Relaxed point defects in Tl4P2O7 (P-3m1)

Each is one defect in a periodic cell, named by the atoms that it adds and removes. Nearby atoms may have rearranged, and its site needn't be the most stable one. Unless it was free, the lattice is the bulk crystal's, which may come from another functional.

One O vacancy (O41P12Tl24, charge +2), loosely relaxed in r2SCAN:
77
Lattice="8.717 5.0327 0 0 10.0655 0 0 0 14.8835" pbc="T T T"
O 3.045 5.419 0.099
O 8.466 14.798 0.142
Tl 0.027 3.305 0.224
Tl 5.872 3.651 0.452
Tl 2.641 8.224 0.466
P 5.174 10.441 1.133
P 8.648 5.033 1.739
P 2.872 5.085 1.679
O 0.109 1.499 1.911
O 1.636 4.22 1.854
O 4.571 9.296 1.857
O 5.852 11.534 1.872
O 4.142 4.369 2.115
O 1.155 9.273 2.171
O 7.337 4.491 2.287
O 2.736 6.483 2.267
Tl 2.686 1.974 3.24
Tl 5.558 6.526 3.247
Tl 0.182 6.753 3.275
Tl 2.904 8.647 4.39
Tl 5.887 13.304 4.407
Tl 8.453 8.279 4.454
O 2.844 3.57 5.318
O 1.281 10.784 5.332
O 4.189 5.719 5.417
O 1.645 5.807 5.431
O 5.881 8.592 5.396
O 4.55 10.756 5.372
O 7.09 10.807 5.387
O 8.671 13.653 5.436
O 7.473 5.832 5.455
P 0.015 0.023 5.828
P 2.892 5.017 5.8
P 5.832 10.06 5.805
Tl 2.908 1.693 6.982
Tl 5.778 6.701 7.046
Tl 8.714 11.753 7.036
O 2.912 4.892 7.415
O 0.136 10.125 7.438
O 5.824 10.07 7.419
Tl 0.03 3.336 7.832
Tl 2.901 8.402 7.84
Tl 5.813 13.419 7.846
P 2.912 4.989 9.036
P 5.827 10.058 9.026
P 0.047 10.082 9.058
O 2.987 6.468 9.386
O 7.094 9.323 9.449
O 7.522 14.308 9.406
O 4.135 4.2 9.485
O 1.598 4.348 9.47
O 8.657 6.509 9.486
O 4.557 9.332 9.452
O 1.342 9.418 9.507
O 5.82 11.519 9.461
Tl 5.865 6.895 10.44
Tl 8.592 11.608 10.43
Tl 3.174 11.597 10.46
Tl 0.238 3.226 11.634
Tl 5.99 3.617 11.649
Tl 2.764 8.107 11.639
O 7.113 10.783 12.647
O 5.825 8.59 12.657
O 4.568 10.804 12.728
O 4.24 5.354 12.82
O 1.715 5.651 12.868
O 7.576 5.741 12.905
O 0.401 8.753 12.866
P 5.852 10.05 13.012
P 2.925 4.936 13.439
O 1.273 1.018 13.497
O 2.685 3.421 13.475
P 0.092 10.101 13.481
Tl 5.77 6.764 14.338
Tl 8.665 11.727 14.337
Tl 3.218 11.567 14.521
O 5.942 10.012 14.728

One O vacancy (O41P12Tl24, charge +1, atomic moments summing to 0.6 μB), loosely relaxed in r2SCAN:
77
Lattice="8.717 5.0327 0 0 10.0655 0 0 0 14.8835" pbc="T T T"
O 8.542 14.861 0.052
Tl 0.041 3.267 0.221
Tl 5.918 3.461 0.455
Tl 2.816 8.336 0.454
P 5.293 10.381 1.316
P 2.888 5.061 1.552
P 8.689 5.027 1.659
O 1.601 4.294 1.813
O 0.07 1.492 1.9
O 4.118 4.274 1.984
O 4.818 9.152 2.044
O 6.154 11.377 2.046
O 2.86 6.466 2.145
O 1.23 9.312 2.079
O 7.409 4.414 2.206
Tl 2.713 2.017 3.166
Tl 5.544 6.462 3.231
Tl 0.291 6.701 3.238
Tl 2.971 8.693 4.339
Tl 5.975 13.213 4.342
Tl 8.396 8.228 4.393
O 2.783 3.589 5.312
O 1.284 10.734 5.332
O 4.543 10.738 5.336
O 7.076 10.823 5.425
O 4.189 5.696 5.455
O 1.656 5.858 5.462
O 7.487 5.877 5.501
O 5.892 8.591 5.451
O 8.593 13.656 5.469
P 2.875 5.023 5.821
P 5.82 10.065 5.823
P 0.005 0.022 5.855
Tl 2.905 1.703 6.98
Tl 5.752 6.692 7.087
Tl 8.713 11.752 7.071
O 2.876 4.867 7.436
O 5.739 10.128 7.433
O 0.158 10.124 7.46
Tl 0.033 3.335 7.847
Tl 5.791 3.37 7.87
Tl 2.872 8.413 7.865
P 5.801 10.074 9.039
P 0.025 0.02 9.082
P 2.886 5.003 9.057
O 2.947 6.484 9.387
O 7.08 9.343 9.417
O 7.484 14.334 9.415
O 4.119 4.231 9.506
O 1.582 4.35 9.502
O 8.655 6.513 9.503
O 4.549 9.332 9.483
O 1.303 9.401 9.547
O 5.794 11.525 9.499
Tl 5.777 6.945 10.557
Tl 3.191 11.63 10.635
Tl 8.531 11.624 10.556
Tl 0.224 3.205 11.642
Tl 5.881 3.628 11.707
Tl 2.682 8.269 11.708
O 4.235 5.641 12.723
O 1.704 5.836 12.784
O 0.169 8.628 12.797
O 5.848 8.584 12.758
O 7.121 10.776 12.76
O 7.417 5.66 12.868
O 4.581 10.787 12.941
O 2.803 3.565 13.019
O 1.208 0.858 13.099
P 2.93 5.06 13.24
P 5.873 10.035 13.196
P 8.713 15.073 13.333
Tl 5.771 6.736 14.413
Tl 8.707 11.717 14.411
Tl 2.985 11.743 14.579
O 3.018 5.323 14.851
O 6.058 9.923 14.852

One Tl vacancy (O42P12Tl23, charge -1), loosely relaxed in r2SCAN:
77
Lattice="8.717 5.0327 0 0 10.0655 0 0 0 14.8835" pbc="T T T"
Tl 0.015 3.352 0.408
Tl 2.917 8.385 0.434
Tl 5.825 13.42 0.437
P 2.932 5.05 1.579
P 0.007 10.036 1.581
P 5.786 10.083 1.579
O 1.652 4.321 1.986
O 4.182 4.294 1.989
O 2.917 6.507 1.994
O 8.709 6.477 1.982
O 1.286 9.333 1.994
O 4.541 9.326 1.996
O 7.072 9.356 1.973
O 5.788 11.539 1.998
O 7.457 14.35 1.998
Tl 2.544 1.9 3.258
Tl 6.192 6.948 3.27
Tl 8.715 11.288 3.278
Tl 5.826 3.369 4.242
Tl 2.893 8.383 4.241
O 2.942 3.58 5.44
O 1.677 5.795 5.448
O 4.209 5.767 5.437
O 5.774 8.619 5.433
O 1.273 10.754 5.42
O 7.44 5.711 5.451
O 0.013 8.569 5.455
O 4.511 10.811 5.464
O 7.04 10.825 5.454
P 2.937 5.044 5.845
P 0.006 10.035 5.85
P 5.781 10.078 5.858
Tl 2.868 1.69 6.987
Tl 5.818 6.722 6.988
Tl 8.712 11.724 6.995
O 2.939 5.041 7.473
O 5.796 10.044 7.485
O 0.036 10.063 7.477
Tl 8.707 8.38 7.799
Tl 2.91 8.395 7.886
Tl 5.812 13.414 7.87
P 2.91 5.034 9.086
P 0 10.06 9.09
P 5.799 10.065 9.098
O 1.636 4.305 9.482
O 4.174 4.3 9.519
O 7.442 4.3 9.492
O 2.901 6.497 9.511
O 8.709 6.491 9.505
O 1.26 9.323 9.53
O 4.531 9.338 9.526
O 7.07 9.337 9.515
O 5.793 11.532 9.505
Tl 2.898 1.695 10.537
Tl 0.028 6.711 10.542
Tl 5.792 6.69 10.538
Tl 8.69 8.382 11.726
Tl 2.914 8.412 11.764
Tl 5.824 13.403 11.754
O 2.925 3.573 12.814
O 1.651 5.768 12.807
O 4.19 5.767 12.801
O 7.459 5.764 12.813
O 0.01 8.595 12.796
O 5.821 8.605 12.821
O 1.279 10.786 12.818
O 4.544 10.804 12.786
O 7.083 10.797 12.822
P 2.921 5.038 13.222
P 0.007 10.057 13.224
P 5.808 10.072 13.223
Tl 0.005 6.721 14.434
Tl 5.805 6.706 14.436
Tl 2.912 11.745 14.429
O 2.928 5.051 14.839
O 0.002 10.031 14.84
O 5.773 10.092 14.839

One interstitial O atom (O43P12Tl24, charge -2), loosely relaxed in r2SCAN:
79
Lattice="8.717 5.0327 0 0 10.0655 0 0 0 14.8835" pbc="T T T"
Tl 0.204 3.151 0.407
Tl 6.04 3.49 0.419
Tl 2.805 8.672 0.409
O 1.555 0.911 0.947
P 2.93 5.027 1.531
P 5.817 10.099 1.534
P 0.229 0.146 1.617
O 2.833 6.503 1.835
O 4.253 4.396 1.938
O 7.059 9.303 1.859
O 5.893 11.562 1.939
O 1.739 4.222 2.032
O 4.526 9.45 2.017
O 7.558 4.38 2.071
O 8.486 6.541 2.291
O 1.179 9.149 2.323
Tl 6.179 6.368 3.115
Tl 2.67 11.586 3.057
Tl 8.605 12.247 3.127
Tl 3.249 8.101 4.087
Tl 8.636 8.804 4.099
Tl 5.389 3.116 4.235
O 1.619 5.706 5.408
O 4.155 5.708 5.419
O 5.762 8.613 5.4
O 7.031 10.802 5.437
O 7.415 5.744 5.477
O 1.237 10.773 5.458
O 8.677 13.616 5.486
O 4.52 10.815 5.628
O 2.913 3.537 5.653
P 2.885 5.031 5.903
P 8.689 5.018 5.873
P 5.798 10.045 5.899
Tl 5.777 6.711 7.005
Tl 8.701 11.721 7.014
Tl 2.776 11.665 7.116
O 8.702 5.035 7.503
O 2.87 5.279 7.502
O 5.967 9.906 7.502
Tl 5.828 13.426 7.812
Tl 8.658 8.349 7.917
Tl 2.855 8.351 7.922
P 2.892 5.046 9.101
P 8.672 5.011 9.12
P 5.809 10.049 9.101
O 4.124 4.211 9.411
O 5.713 11.532 9.412
O 1.598 4.334 9.455
O 7.397 4.273 9.498
O 8.655 6.471 9.542
O 1.219 9.309 9.537
O 4.547 9.293 9.477
O 7.074 9.396 9.637
O 2.958 6.46 9.653
Tl 3.157 11.884 10.58
Tl 0.036 6.463 10.682
Tl 5.623 6.872 10.685
Tl 0.072 3.06 11.813
Tl 6.068 3.512 11.768
Tl 2.688 8.59 11.81
O 2.834 3.792 12.537
O 4.7 10.613 12.542
O 7.444 5.759 12.767
O 8.709 13.628 12.754
O 4.249 5.85 12.926
O 1.725 6.038 12.878
O 6.095 8.534 12.879
O 1.246 10.776 12.92
O 7.197 10.809 12.907
P 2.925 5.153 13.191
P 5.932 10.016 13.189
P 8.683 15.071 13.277
Tl 3.243 11.935 14.291
Tl 0.059 6.698 14.568
Tl 5.834 6.773 14.574
O 2.85 4.847 14.787
O 5.65 10.112 14.787
O 8.44 14.918 14.844

One interstitial O atom (O43P12Tl24, charge -1, atomic moments summing to 0.9 μB), loosely relaxed in r2SCAN:
79
Lattice="8.717 5.0327 0 0 10.0655 0 0 0 14.8835" pbc="T T T"
Tl 0.098 3.4 0.356
Tl 2.882 8.519 0.424
Tl 5.95 13.493 0.444
O 1.299 1.284 1.006
P 0.129 0.11 1.557
P 2.922 5.028 1.574
P 5.8 10.089 1.581
O 2.88 6.517 1.866
O 4.224 4.373 2.012
O 7.027 9.287 1.96
O 4.495 9.441 2.028
O 5.875 11.551 1.993
O 7.521 14.405 2.028
O 1.695 4.28 2.064
O 1.222 9.233 2.145
O 8.377 6.489 2.252
Tl 2.704 1.574 3.116
Tl 5.992 6.431 3.125
Tl 8.674 12.207 3.076
Tl 3.16 8.233 4.222
Tl 8.652 8.762 4.178
Tl 5.546 13.209 4.294
O 1.245 0.723 5.437
O 1.607 5.682 5.416
O 7.419 5.734 5.433
O 4.139 5.781 5.368
O 5.715 8.611 5.371
O 7.061 10.759 5.436
O 8.707 13.62 5.442
O 2.981 3.553 5.616
O 4.547 10.851 5.603
P 8.699 5.022 5.842
P 2.908 5.046 5.875
P 5.8 10.039 5.884
Tl 5.786 6.707 6.988
Tl 8.712 11.731 7.005
Tl 2.801 1.626 7.108
O 8.699 5.03 7.471
O 2.938 5.278 7.48
O 5.938 9.873 7.488
Tl 5.828 13.427 7.809
Tl 2.883 8.353 7.922
Tl 8.66 8.358 7.887
P 8.684 5.014 9.093
P 2.913 5.054 9.083
P 5.818 10.035 9.094
O 4.137 4.217 9.425
O 1.61 4.348 9.419
O 5.725 11.522 9.395
O 8.671 6.474 9.519
O 1.233 9.317 9.514
O 4.563 9.28 9.5
O 7.413 14.342 9.488
O 2.976 6.47 9.632
O 7.094 9.39 9.613
Tl 0.051 6.473 10.637
Tl 3.15 11.864 10.577
Tl 5.654 6.842 10.654
Tl 0.06 3.08 11.785
Tl 2.723 8.534 11.796
Tl 6.059 13.541 11.764
O 4.655 10.62 12.629
O 2.846 3.674 12.656
O 0.014 8.603 12.722
O 7.49 5.782 12.816
O 4.268 5.754 12.93
O 1.745 5.946 12.875
O 6.064 8.539 12.886
O 7.163 10.821 12.892
O 1.299 10.769 12.956
P 2.942 5.076 13.23
P 5.915 10.017 13.22
P 0.008 10.033 13.265
Tl 3.193 11.842 14.352
Tl 5.878 6.722 14.528
Tl 0.046 6.751 14.491
O 2.867 4.839 14.838
O 5.708 10.095 14.832
O 8.515 14.831 14.841

One interstitial Tl atom (O42P12Tl25, charge +3), loosely relaxed in r2SCAN:
79
Lattice="8.717 5.0327 0 0 10.0655 0 0 0 14.8835" pbc="T T T"
O 2.996 4.875 0.002
Tl 2.827 8.171 0.23
Tl 5.7 3.298 0.306
Tl 8.562 8.379 0.279
P 2.802 4.917 1.595
P 5.654 10.062 1.565
P 8.519 14.977 1.557
O 8.64 6.392 1.927
O 1.139 9.262 1.934
O 4.34 9.363 1.885
O 1.532 4.166 1.955
O 2.781 6.383 2.003
O 6.887 9.271 1.977
O 4.062 4.2 2.126
O 5.686 11.494 2.134
O 7.323 14.286 2.179
Tl 2.235 11.122 2.741
Tl 5.684 6.92 2.961
Tl 8.679 11.433 2.952
Tl 4.321 2.524 3.775
Tl 2.849 8.09 4.357
Tl 8.668 8.399 4.372
Tl 6.63 13.864 4.499
O 5.874 8.689 5.229
O 1.722 5.732 5.295
O 4.266 5.708 5.281
O 1.388 10.852 5.293
O 2.964 3.531 5.389
O 7.563 5.771 5.362
O 0.098 8.659 5.382
O 4.563 10.862 5.361
O 7.099 10.917 5.375
P 5.862 10.117 5.748
P 2.992 5.031 5.754
P 0.165 10.139 5.822
Tl 0.082 6.636 7.044
Tl 5.795 6.833 6.976
Tl 2.939 11.726 7.147
O 5.807 9.979 7.345
O 2.986 5.096 7.35
O 0.224 10.191 7.392
Tl 5.859 3.388 7.78
Tl 0.007 3.333 7.859
Tl 2.934 8.399 7.887
P 2.957 5.028 8.981
P 0.055 10.095 9.049
P 5.829 10.089 8.981
O 7.479 4.325 9.311
O 5.759 11.571 9.312
O 4.202 4.246 9.374
O 1.667 4.324 9.359
O 2.989 6.48 9.433
O 4.6 9.318 9.433
O 7.139 9.437 9.402
O 0.034 1.483 9.482
O 1.299 9.343 9.481
Tl 3.01 1.841 10.615
Tl 0.096 6.491 10.573
Tl 5.572 6.723 10.579
Tl 5.971 13.399 11.608
Tl 8.554 8.191 11.696
Tl 2.756 8.536 11.691
O 6.917 10.834 12.738
O 2.816 3.451 12.84
O 4.117 5.637 12.79
O 7.396 5.754 12.786
O 4.373 10.712 12.827
O 8.598 13.575 12.753
O 1.58 5.669 12.925
O 5.762 8.59 12.966
O 1.198 10.678 13.072
P 2.859 4.919 13.245
P 5.698 10.079 13.238
P 8.59 15.007 13.255
Tl 5.7 6.618 14.378
Tl 8.573 11.669 14.353
Tl 2.858 1.653 14.451
O 5.752 10.299 14.867
O 8.313 14.829 14.881

One interstitial Tl atom (O42P12Tl25, charge +1), loosely relaxed in r2SCAN:
79
Lattice="8.717 5.0327 0 0 10.0655 0 0 0 14.8835" pbc="T T T"
Tl 0.137 3.431 0.193
Tl 5.804 3.4 0.22
Tl 2.961 8.402 0.494
P 8.572 4.952 1.432
P 6.015 9.972 1.461
P 2.94 5.11 1.593
O 8.385 6.45 1.587
O 6.211 11.463 1.701
O 1.719 4.275 1.925
O 4.265 4.426 1.889
O 7.206 9.156 1.938
O 1.166 9.472 2.034
O 7.388 14.241 1.993
O 4.705 9.459 2.054
O 2.877 6.53 2.155
Tl 5.849 6.912 2.902
Tl 0.109 7.09 2.925
Tl 4.182 11.924 3.221
Tl 1.253 1.745 3.642
Tl 8.465 9.337 4.344
Tl 6.087 3.893 4.483
Tl 3.023 8.278 4.484
O 4.212 5.756 5.346
O 7.753 5.822 5.292
O 5.851 8.726 5.294
O 8.693 13.563 5.423
O 2.861 3.605 5.548
O 6.919 11.004 5.51
O 1.708 5.878 5.582
O 4.404 10.777 5.625
P 2.962 5.072 5.906
P 5.74 10.12 5.905
O 1.481 10.493 5.912
P 0.07 9.948 5.972
Tl 5.872 6.781 6.926
Tl 8.697 11.77 7.144
Tl 2.968 1.822 7.313
O 8.337 4.83 7.502
O 3.184 5.158 7.511
O 5.85 9.868 7.483
Tl 8.7 8.393 7.825
Tl 2.98 8.352 7.896
Tl 5.793 3.435 7.97
P 2.931 5.06 9.117
P 5.831 10.024 9.105
P 8.661 15.062 9.104
O 1.628 4.317 9.352
O 8.633 6.486 9.392
O 1.294 9.391 9.37
O 5.88 11.505 9.43
O 7.074 9.264 9.535
O 4.532 9.37 9.545
O 4.15 4.304 9.623
O 2.875 6.51 9.568
O 7.484 14.305 9.69
Tl 5.981 6.791 10.53
Tl 8.561 11.803 10.547
Tl 2.963 11.447 10.751
Tl 0.216 3.453 11.621
Tl 5.678 3.46 11.727
Tl 2.916 8.099 11.734
O 0.127 8.574 12.594
O 5.772 8.56 12.625
O 1.685 5.685 12.724
O 4.214 5.696 12.768
O 7.48 5.689 12.785
O 7.131 10.699 12.787
O 4.596 10.804 12.92
O 1.292 10.801 12.987
O 2.958 3.525 13.103
P 0.032 9.978 13.161
P 5.848 9.98 13.158
P 2.945 5.031 13.283
Tl 0.056 6.713 14.313
Tl 5.837 6.73 14.336
Tl 2.954 11.652 14.608
O 5.918 9.715 14.773
O 8.612 14.667 14.764
O 2.902 5.382 14.864

One interstitial Tl atom (O42P12Tl25, charge +2, atomic moments summing to 0.9 μB), relaxed in r2SCAN:
79
Lattice="8.717 5.0327 0 0 10.0655 0 0 0 14.8835" pbc="T T T"
O 2.93 5.289 0.029
Tl 0.097 3.423 0.21
Tl 5.832 3.429 0.238
Tl 2.942 8.382 0.508
P 8.635 4.986 1.517
P 5.97 10.004 1.526
P 2.928 5.047 1.636
O 8.496 6.49 1.761
O 6.064 11.507 1.837
O 1.677 4.252 1.968
O 4.216 4.298 1.97
O 7.197 9.246 2.006
O 7.413 14.291 2.012
O 4.672 9.434 2.094
O 1.206 9.466 2.125
O 2.903 6.468 2.189
Tl 5.826 6.865 2.949
Tl 0.115 7.1 2.97
Tl 4.071 11.824 3.157
Tl 1.268 1.952 3.645
Tl 8.418 9.302 4.349
Tl 2.989 8.269 4.449
Tl 6.013 3.826 4.453
O 7.629 5.747 5.238
O 4.185 5.715 5.301
O 5.871 8.688 5.273
O 0.038 8.523 5.409
O 2.897 3.539 5.52
O 1.657 5.755 5.497
O 4.514 10.83 5.452
O 7.04 10.902 5.519
O 1.403 10.628 5.668
P 2.945 5.016 5.861
P 0.043 9.97 5.878
P 5.779 10.093 5.857
Tl 5.855 6.743 6.926
Tl 2.978 1.728 7.237
Tl 0.06 6.76 7.174
O 8.452 4.914 7.442
O 5.724 9.904 7.436
O 3.123 5.146 7.459
Tl 0.02 3.337 7.778
Tl 5.815 3.408 7.928
Tl 2.983 8.338 7.919
P 2.932 5.036 9.078
P 8.692 5.019 9.064
P 5.825 10.03 9.068
O 1.636 4.289 9.335
O 8.663 6.501 9.39
O 7.082 9.261 9.438
O 1.306 9.394 9.371
O 5.897 11.507 9.398
O 4.165 4.279 9.55
O 2.891 6.482 9.547
O 4.544 9.373 9.556
O 7.495 14.321 9.605
Tl 6.007 6.804 10.548
Tl 8.554 11.837 10.592
Tl 2.951 11.467 10.724
Tl 0.235 3.466 11.616
Tl 5.644 3.459 11.706
Tl 2.931 8.1 11.743
O 0.113 8.591 12.683
O 5.783 8.579 12.702
O 1.677 5.7 12.797
O 4.205 5.709 12.806
O 7.476 5.706 12.839
O 7.137 10.719 12.819
O 1.295 0.764 12.942
O 4.599 10.824 12.93
O 2.954 3.528 13.068
P 0.043 10.017 13.202
P 5.851 10.013 13.199
P 2.942 5.025 13.314
Tl 0.031 6.732 14.355
Tl 5.841 6.742 14.358
Tl 2.935 11.659 14.581
O 5.915 9.818 14.836
O 8.711 14.806 14.833

O in place of one Tl atom (O43P12Tl23, charge -1), loosely relaxed in r2SCAN:
78
Lattice="8.717 5.0327 0 0 10.0655 0 0 0 14.8835" pbc="T T T"
O 3.217 5.475 0.064
O 8.561 14.55 0.053
Tl 5.862 3.464 0.323
Tl 2.875 8.328 0.302
O 0.285 1.421 1.592
O 1.936 3.961 1.64
P 3.03 5.049 1.615
P 0.079 9.961 1.6
P 5.754 10.119 1.558
O 4.486 9.376 1.982
O 7.009 9.415 2.011
O 5.713 11.586 1.983
O 4.369 4.509 2.078
O 1.321 9.231 2.073
O 7.516 4.506 2.273
O 2.599 6.329 2.281
Tl 3.192 11.461 3.069
Tl 5.796 7.103 3.212
Tl 8.307 11.728 3.211
Tl 0.353 3.255 3.92
Tl 5.696 3.693 4.282
Tl 2.617 8.188 4.293
O 1.117 0.816 5.185
O 2.801 3.653 5.226
O 4.537 10.777 5.215
O 4.18 5.762 5.447
O 0.046 8.598 5.448
O 5.825 8.605 5.504
O 7.057 10.812 5.519
O 7.33 5.658 5.559
O 1.651 5.887 5.555
P 2.89 5.049 5.829
P 8.698 5.044 5.796
P 5.756 10.09 5.818
Tl 2.851 1.692 6.867
Tl 5.769 6.749 7.143
Tl 8.656 11.764 7.138
O 2.978 4.787 7.42
O 0.287 10.16 7.394
O 5.471 10.23 7.41
Tl 0.049 3.351 7.842
Tl 5.725 13.366 7.824
Tl 2.917 8.44 7.851
P 2.93 4.973 9.045
P 0.054 10.074 8.994
P 5.712 10.103 9.024
O 6.975 9.301 9.24
O 2.853 6.464 9.334
O 7.475 14.36 9.265
O 1.691 4.222 9.477
O 4.231 4.341 9.516
O 8.711 6.481 9.465
O 1.275 9.325 9.513
O 4.456 9.41 9.527
O 5.811 11.545 9.498
Tl 6.086 6.312 10.712
Tl 0.257 6.948 10.704
Tl 2.647 1.539 10.964
Tl 3.336 8.135 11.733
Tl 8.446 8.692 11.725
Tl 5.759 13.083 11.738
O 4.312 5.452 12.717
O 0.512 8.649 12.707
O 5.717 8.662 12.803
O 4.484 10.871 12.756
O 6.999 10.855 12.792
O 1.77 5.53 12.899
O 7.772 5.712 12.893
P 5.718 10.133 13.205
P 3.077 4.957 13.407
P 0.226 9.939 13.411
O 3.04 3.414 13.533
O 1.512 10.797 13.569
O 8.313 8.645 14.21
Tl 6.456 7.117 14.683
Tl 8.673 11.03 14.699
Tl 1.304 2.624 14.773
O 5.716 10.142 14.829

O in place of one Tl atom (O43P12Tl23, charge -3), loosely relaxed in r2SCAN:
78
Lattice="8.717 5.0327 0 0 10.0655 0 0 0 14.8835" pbc="T T T"
Tl 1.974 2.222 0.029
O 3.129 5.253 0.024
O 8.665 14.953 0.035
Tl 5.859 3.394 0.283
Tl 2.874 8.38 0.272
P 3.074 5.151 1.646
P 5.714 10.141 1.582
P 8.711 14.95 1.654
O 1.792 4.433 1.999
O 4.326 4.379 2.046
O 1.316 9.264 2.046
O 4.398 9.462 1.954
O 5.699 11.614 1.981
O 8.618 6.333 2.078
O 3.114 6.602 2.103
O 6.92 9.398 2.116
O 7.506 14.118 2.078
Tl 3.056 11.539 3.043
Tl 5.806 6.953 3.074
Tl 8.426 11.74 3.109
Tl 0.234 3.31 3.809
Tl 5.685 3.569 4.256
Tl 2.719 8.252 4.265
O 4.215 5.752 5.229
O 0.057 8.553 5.251
O 4.49 10.85 5.262
O 5.713 8.637 5.446
O 1.201 0.733 5.506
O 2.894 3.618 5.543
O 7.387 5.635 5.46
O 1.702 5.855 5.519
O 7.016 10.812 5.48
P 2.982 5.103 5.841
P 5.708 10.113 5.798
P 8.688 15 5.805
Tl 5.793 6.73 7.038
Tl 2.882 1.669 7.075
Tl 8.672 11.753 7.08
O 3.27 5.281 7.426
O 5.482 10.218 7.404
O 8.661 14.722 7.411
Tl 8.678 8.395 7.597
Tl 2.884 8.39 7.945
Tl 5.786 3.351 7.951
P 2.926 5.065 9.016
P 5.749 10.068 9.009
P 8.678 15.063 9
O 1.626 4.311 9.1
O 8.612 6.499 9.157
O 6.993 9.23 9.186
O 4.126 4.295 9.54
O 7.444 4.298 9.546
O 2.849 6.486 9.549
O 1.259 9.425 9.51
O 4.494 9.388 9.533
O 5.89 11.497 9.504
Tl 6.14 6.724 10.796
Tl 2.784 11.508 10.949
Tl 8.621 11.869 10.885
Tl 3.083 8.106 11.845
Tl 5.594 3.363 11.856
Tl 0.123 3.516 11.996
O 7.51 5.584 12.818
O 4.271 5.828 12.765
O 5.648 8.659 12.825
O 7.078 10.757 12.81
O 1.743 5.723 12.872
O 0.104 8.438 12.909
O 4.552 10.954 12.862
O 3.112 3.592 13.01
O 1.331 10.658 12.961
P 5.758 10.123 13.212
P 3.063 5.086 13.283
P 0.053 9.897 13.27
O 0.017 3.362 14.289
Tl 0.038 5.665 14.842
Tl 6.747 7.218 14.767
O 5.827 10.096 14.864

O in place of one Tl atom (O43P12Tl23, charge -2, atomic moments summing to 0.8 μB), relaxed in r2SCAN:
78
Lattice="8.717 5.0327 0 0 10.0655 0 0 0 14.8835" pbc="T T T"
O 3.253 5.445 0.038
O 8.501 14.668 0.036
Tl 1.61 2.413 0.073
Tl 2.886 8.373 0.269
Tl 5.854 13.442 0.312
P 3.075 5.15 1.629
P 5.782 10.096 1.581
P 8.703 14.926 1.626
O 1.788 4.354 1.793
O 8.712 6.369 1.833
O 4.466 9.406 1.937
O 1.306 9.249 2.022
O 5.739 11.568 1.994
O 4.306 4.366 2.057
O 6.987 9.37 2.128
O 3.007 6.548 2.211
O 7.489 14.237 2.222
Tl 5.752 6.989 3.12
Tl 3.182 11.506 3.051
Tl 8.393 11.75 3.166
Tl 0.246 3.279 3.798
Tl 5.706 3.622 4.31
Tl 2.671 8.254 4.302
O 4.202 5.769 5.256
O 0.041 8.571 5.277
O 4.48 10.843 5.251
O 5.737 8.644 5.436
O 1.189 0.757 5.451
O 2.868 3.63 5.485
O 7.375 5.657 5.467
O 1.684 5.869 5.504
O 7.007 10.834 5.492
P 2.956 5.104 5.832
P 5.705 10.118 5.797
P 8.684 15.031 5.802
Tl 2.866 1.69 7.044
Tl 5.761 6.746 7.038
Tl 8.674 11.771 7.073
O 3.219 5.232 7.424
O 5.458 10.207 7.4
O 8.705 14.791 7.412
Tl 8.682 8.411 7.632
Tl 5.763 3.359 7.934
Tl 2.887 8.414 7.959
P 8.684 5.016 9.008
P 2.916 5.061 9.026
P 5.734 10.087 9.008
O 1.597 4.346 9.165
O 8.607 6.512 9.208
O 6.954 9.212 9.195
O 4.111 4.275 9.54
O 7.44 4.299 9.517
O 2.881 6.495 9.536
O 1.249 9.42 9.531
O 4.459 9.46 9.549
O 5.927 11.518 9.478
Tl 6.162 6.696 10.687
Tl 8.642 11.939 10.718
Tl 2.794 11.463 11.076
Tl 5.645 3.344 11.829
Tl 3.124 8.028 11.812
Tl 0.039 3.626 11.851
O 4.307 5.675 12.69
O 7.631 5.604 12.801
O 0.233 8.456 12.778
O 5.692 8.642 12.818
O 7.102 10.739 12.771
O 1.784 5.62 12.888
O 4.575 10.929 12.901
P 5.792 10.105 13.22
O 3.139 3.51 13.297
P 0.104 9.852 13.325
O 1.414 10.642 13.278
P 3.111 5.034 13.351
O 8.588 8.476 14.248
Tl 6.597 7.113 14.679
Tl 0.03 5.866 14.763
O 5.917 10.074 14.863

O in place of one P atom (O43P11Tl24, charge +1), loosely relaxed in r2SCAN:
78
Lattice="8.717 5.0327 0 0 10.0655 0 0 0 14.8835" pbc="T T T"
Tl 2.933 8.222 0.459
Tl 6.038 13.301 0.51
O 7.333 9.117 0.809
Tl 0.35 2.426 1.116
P 6.028 9.762 1.236
O 1.489 4.335 1.391
P 2.967 4.779 1.362
O 3.089 6.184 1.903
O 5.011 8.843 1.904
O 3.936 3.785 1.974
O 6.192 11.062 2.024
O 1.206 8.227 2.389
O 7.726 13.429 2.484
O 0.168 9.062 2.669
O 8.173 6.974 2.882
Tl 3.547 11.338 3.018
Tl 5.732 6.673 3.103
Tl 8.568 11.099 3.361
Tl 5.832 3.593 4.518
Tl 0.06 3.172 4.64
Tl 2.815 8.257 4.552
O 1.189 0.959 5.317
O 2.668 3.747 5.337
O 6.078 8.789 5.278
O 4.568 10.847 5.333
O 1.671 6.09 5.446
O 4.173 5.774 5.546
O 7.402 5.812 5.614
O 0.105 8.736 5.55
O 7.057 11.122 5.567
P 5.869 10.2 5.804
P 0.036 0.143 5.908
P 2.815 5.167 5.86
Tl 2.912 1.807 6.937
Tl 5.761 6.94 7.071
Tl 0.007 6.91 7.213
O 5.698 10.014 7.398
O 0.295 0.257 7.502
O 2.671 5.068 7.461
Tl 5.739 3.545 7.811
Tl 0.009 3.484 7.931
Tl 2.858 8.593 8.002
P 5.805 10.204 9.01
P 2.816 5.142 9.075
P 8.704 5.225 9.1
O 7.365 4.545 9.305
O 5.826 11.691 9.308
O 4.098 4.402 9.418
O 7.1 9.516 9.429
O 2.847 6.608 9.468
O 8.697 6.687 9.533
O 4.565 9.505 9.539
O 1.554 4.442 9.571
O 1.164 9.464 9.643
Tl 3.041 1.873 10.459
Tl 5.516 6.979 10.539
Tl 8.656 11.55 10.763
Tl 6.056 3.619 11.646
Tl 8.625 8.236 11.76
Tl 2.527 8.596 11.818
O 4.262 5.61 12.54
O 7.411 5.855 12.565
O 4.373 10.926 12.642
O 1.21 0.855 12.663
O 2.755 3.565 12.653
O 5.652 8.722 12.752
O 6.907 10.934 12.92
O 1.783 5.883 13.013
P 3.005 4.992 13.119
O 8.687 13.8 13.134
P 5.617 10.181 13.155
P 8.651 5.251 13.259
Tl 2.799 1.727 14.209
Tl 5.813 6.703 14.287
O 3.414 4.831 14.698
Tl 0.018 6.495 14.664
O 8.555 5.628 14.789
O 5.287 10.24 14.757
